Relaxed crystal structures

Tb2PtSn (P21/m), relaxed in r2SCAN:
{"group": "P2_1/m", "cell": {"a": 6.083, "b": 4.338, "c": 8.206, "beta": 111.32}, "sites": [["Tb", "2e", 0.2055, 0.25, 0.4474], ["Tb", "2e", 0.2292, 0.25, 0.9039], ["Pt", "2e", 0.6698, 0.25, 0.2955], ["Sn", "2e", 0.6757, 0.25, 0.7932]]}

Mg2PtAu (P4/mmm), relaxed in r2SCAN:
{"group": "P4/mmm", "cell": {"a": 4.639, "c": 3.055}, "sites": [["Mg", "2e", 0, 0.5, 0.5], ["Pt", "1a", 0, 0, 0], ["Au", "1c", 0.5, 0.5, 0]]}

RhPtSi2 (P21/m), relaxed in r2SCAN:
{"group": "P2_1/m", "cell": {"a": 5.431, "b": 3.498, "c": 6.072, "beta": 90.43}, "sites": [["Pt", "2e", -0.0009, 0.25, 0.2016], ["Rh", "2e", 0.4994, 0.25, 0.3007], ["Si", "2e", 0.1925, 0.25, 0.5783], ["Si", "2e", 0.6692, 0.25, 0.9247]]}

PtCuSi2 (P21/m), relaxed in r2SCAN:
{"group": "P2_1/m", "cell": {"a": 5.362, "b": 3.555, "c": 5.991, "beta": 89.49}, "sites": [["Pt", "2e", 0.0014, 0.25, 0.1993], ["Cu", "2e", 0.5027, 0.25, 0.3176], ["Si", "2e", 0.1826, 0.25, 0.5817], ["Si", "2e", 0.6591, 0.25, 0.931]]}

PdPtSi2 (Pmn21), relaxed in r2SCAN:
{"group": "Pmn2_1", "cell": {"a": 3.551, "b": 5.581, "c": 6.025}, "sites": [["Pt", "2a", 0, 0.7484, 0.195], ["Pd", "2a", 0, 0.2497, 0.3091], ["Si", "2a", 0, 0.9321, 0.5805], ["Si", "2a", 0, 0.4253, 0.9235]]}

RhIrSi2 (P21), no spin, relaxed in r2SCAN:
{"group": "P2_1", "cell": {"a": 4.71, "b": 4.702, "c": 4.704, "beta": 90.66}, "sites": [["Ir", "2a", 0.1613, 0.143, 0.9078], ["Rh", "2a", 0.3385, 0.8203, 0.4147], ["Si", "2a", 0.8383, 0.8243, 0.5904], ["Si", "2a", 0.6565, 0.1421, 0.0918]]}

PdPtSi2 (Pmc21), relaxed in r2SCAN:
{"group": "Pmc2_1", "cell": {"a": 3.541, "b": 6.042, "c": 5.582}, "sites": [["Pt", "2a", 0, 0.9388, 0], ["Pd", "2b", 0.5, 0.5531, 0.002], ["Si", "2a", 0, 0.3261, 0.1781], ["Si", "2b", 0.5, 0.1705, 0.8223]]}
